Relaxed structures: P63mc MgTe(10-10) on R-3m Th3N4(0001)

3 cells of MgTe(10-10) on 8 of Th3N4(0001), with [0001] along [1-210]; the film is strained by +4.1% and −1.8% in the plane and −0.8% along its normal. The learned potential PET-MAD placed the film on the substrate, for up to three pairs of terminations. DFT then relaxed up to 6 Å on each side of the interface, with the rest of the substrate held and the rest of the film rigid, and the same atoms of each slab alone.

The interface (30 Mg, 64 N, 30 Te and 48 Th atoms), relaxed in r2SCAN+rVV10:
172
Lattice="7.744 0 0 0 13.413 0 0 0 50.4" pbc="T T F"
N 1.919 1.102 7.314
N 5.792 1.102 7.314
N 3.855 4.456 7.314
N 7.728 4.456 7.314
N 1.919 7.809 7.314
N 5.792 7.809 7.314
N 3.855 11.162 7.314
N 7.728 11.162 7.314
Th 3.855 2.219 7.885
Th 7.727 2.219 7.885
Th 1.919 5.572 7.885
Th 5.791 5.572 7.885
Th 3.855 8.925 7.885
Th 7.727 8.925 7.885
Th 1.919 12.279 7.885
Th 5.791 12.279 7.885
N 1.941 3.352 9.708
N 5.813 3.352 9.708
N 0.005 6.705 9.708
N 3.877 6.705 9.708
N 1.941 10.058 9.708
N 5.813 10.058 9.708
N 0.005 13.411 9.708
N 3.877 13.411 9.708
Th 1.921 1.105 10.917
Th 5.793 1.105 10.917
Th 3.857 4.458 10.917
Th 7.729 4.458 10.917
Th 1.921 7.812 10.917
Th 5.793 7.812 10.917
Th 3.857 11.165 10.917
Th 7.729 11.165 10.917
N 0 2.236 12.101
N 3.872 2.236 12.101
N 1.936 5.589 12.101
N 5.808 5.589 12.101
N 0 8.942 12.101
N 3.872 8.942 12.101
N 1.936 12.295 12.101
N 5.808 12.295 12.101
Th 0 0 13.945
Th 3.872 0 13.945
Th 1.936 3.353 13.945
Th 5.808 3.353 13.945
Th 0 6.707 13.945
Th 3.872 6.707 13.945
Th 1.936 10.06 13.945
Th 5.808 10.06 13.945
N 1.936 1.118 14.521
N 5.808 1.118 14.521
N 0 4.471 14.521
N 3.872 4.471 14.521
N 1.936 7.824 14.521
N 5.808 7.824 14.521
N 0 11.178 14.521
N 3.872 11.178 14.521
N 0 0 16.396
N 3.872 0 16.396
N 1.936 3.353 16.396
N 5.808 3.353 16.396
N 0 6.707 16.396
N 3.872 6.707 16.396
N 1.936 10.06 16.396
N 5.808 10.06 16.396
Th 1.936 1.118 16.972
Th 5.808 1.118 16.972
Th 0 4.471 16.972
Th 3.872 4.471 16.972
Th 1.936 7.824 16.972
Th 5.808 7.824 16.972
Th 0 11.178 16.972
Th 3.872 11.178 16.972
N 0 2.236 18.816
N 3.872 2.236 18.816
N 1.936 5.589 18.816
N 5.808 5.589 18.816
N 0 8.942 18.816
N 3.872 8.942 18.816
N 1.936 12.295 18.816
N 5.808 12.295 18.816
Th 0.003 0.002 19.906
Th 1.895 3.389 19.928
Th 0.009 6.718 19.931
Th 1.963 10.072 19.965
Th 3.962 13.384 20.026
Th 5.733 3.342 20.127
Th 3.867 6.657 20.127
Th 5.793 10.039 20.074
N 5.916 0.95 21.121
N 3.674 4.379 21.089
N 3.875 11.194 21.083
N 5.922 7.729 21.224
N 1.815 7.871 21.217
N 0.135 11.296 21.209
N 0.237 4.693 21.33
N 1.678 1.295 21.42
N 5.8 3.387 22.644
Th 0.106 8.973 22.887
Th 1.944 12.291 22.882
Th 7.711 2.107 22.964
Th 3.744 2.333 23.029
Th 1.843 5.531 22.977
N 3.857 6.576 23.019
Th 3.916 8.897 23.039
Th 5.81 12.324 22.972
Th 5.899 5.651 23.093
N 5.864 10.074 23.098
N 3.851 0.127 23.151
N 2.027 10.086 23.441
N 0.137 6.829 23.904
N 0.056 13.27 23.882
N 1.715 3.321 23.955
Te 5.582 3.216 25.894
Mg 1.113 3.311 25.904
Mg 0.182 7.395 25.893
Mg 0.074 12.577 25.852
Te 5.146 7.751 26.019
Te 5.109 12.071 26.161
Te 1.157 9.964 26.959
Te 1.569 1.003 27.329
Mg 4.396 1.03 27.308
Mg 4.433 5.41 27.278
Te 1.617 5.546 27.372
Mg 3.964 9.884 27.394
Mg 0.38 9.922 29.701
Mg 0.414 0.985 29.877
Te 5.342 0.995 29.913
Mg 0.404 5.443 29.906
Te 5.342 5.445 29.893
Te 5.258 9.913 29.879
Te 1.425 3.214 31.17
Mg 4.262 3.217 31.178
Te 1.425 7.685 31.17
Mg 4.262 7.688 31.178
Te 1.425 12.156 31.17
Mg 4.262 12.159 31.178
Mg 0.39 3.215 33.768
Te 5.296 3.216 33.776
Mg 0.39 7.686 33.768
Te 5.296 7.687 33.776
Mg 0.39 12.157 33.768
Te 5.296 12.158 33.776
Te 1.425 0.978 35.083
Mg 4.262 0.981 35.091
Te 1.425 5.449 35.083
Mg 4.262 5.452 35.091
Te 1.425 9.92 35.083
Mg 4.262 9.923 35.091
Mg 0.39 0.98 37.681
Te 5.296 0.98 37.689
Mg 0.39 5.45 37.681
Te 5.296 5.451 37.689
Mg 0.39 9.922 37.681
Te 5.296 9.922 37.689
Mg 4.218 3.215 38.946
Mg 4.218 7.686 38.946
Mg 4.218 12.157 38.946
Te 1.389 3.214 39.023
Te 1.389 7.685 39.023
Te 1.389 12.156 39.023
Te 5.194 3.209 41.587
Te 5.194 7.68 41.587
Te 5.194 12.151 41.587
Mg 0.375 3.204 41.692
Mg 0.375 7.675 41.692
Mg 0.375 12.146 41.692
Mg 3.704 0.973 42.24
Mg 3.704 5.444 42.24
Mg 3.704 9.915 42.24
Te 1.174 0.968 43.101
Te 1.174 5.439 43.101
Te 1.174 9.91 43.101

The strained slab of P63mc MgTe(10-10) alone (30 Mg and 30 Te atoms), relaxed in r2SCAN+rVV10:
60
Lattice="7.744 0 0 0 13.413 0 0 0 30.72" pbc="T T F"
Te 5.096 3.164 6.689
Te 5.097 7.636 6.688
Te 5.097 12.107 6.688
Mg 7.627 7.641 7.549
Mg 7.626 12.112 7.548
Mg 7.626 3.17 7.551
Mg 4.296 0.931 8.096
Mg 4.298 5.402 8.097
Mg 4.299 9.873 8.098
Te 1.371 0.935 8.203
Te 1.373 5.406 8.203
Te 1.374 9.877 8.202
Mg 0.395 0.94 10.845
Te 5.311 0.943 10.767
Mg 0.395 5.411 10.844
Te 5.311 5.413 10.768
Mg 0.395 9.882 10.843
Te 5.312 9.884 10.769
Te 1.476 3.176 12.102
Mg 4.314 3.179 12.109
Te 1.476 7.647 12.102
Mg 4.314 7.65 12.109
Te 1.476 12.118 12.102
Mg 4.314 12.121 12.109
Mg 0.442 3.178 14.7
Te 5.348 3.178 14.707
Mg 0.442 7.649 14.7
Te 5.348 7.649 14.707
Mg 0.442 12.12 14.7
Te 5.348 12.12 14.707
Te 1.476 0.941 16.014
Mg 4.314 0.944 16.022
Te 1.476 5.412 16.014
Mg 4.314 5.415 16.022
Te 1.476 9.883 16.014
Mg 4.314 9.886 16.022
Mg 0.442 0.942 18.612
Te 5.348 0.943 18.62
Mg 0.442 5.413 18.612
Te 5.348 5.414 18.62
Mg 0.442 9.884 18.612
Te 5.348 9.885 18.62
Mg 4.269 3.177 19.877
Mg 4.269 7.648 19.877
Mg 4.269 12.119 19.877
Te 1.441 3.177 19.954
Te 1.441 7.648 19.954
Te 1.441 12.119 19.954
Te 5.246 3.172 22.518
Te 5.246 7.643 22.518
Te 5.246 12.114 22.518
Mg 0.427 3.167 22.623
Mg 0.427 7.638 22.623
Mg 0.427 12.109 22.623
Mg 3.756 0.936 23.172
Mg 3.756 5.407 23.172
Mg 3.756 9.878 23.172
Te 1.226 0.93 24.032
Te 1.226 5.401 24.032
Te 1.226 9.872 24.032
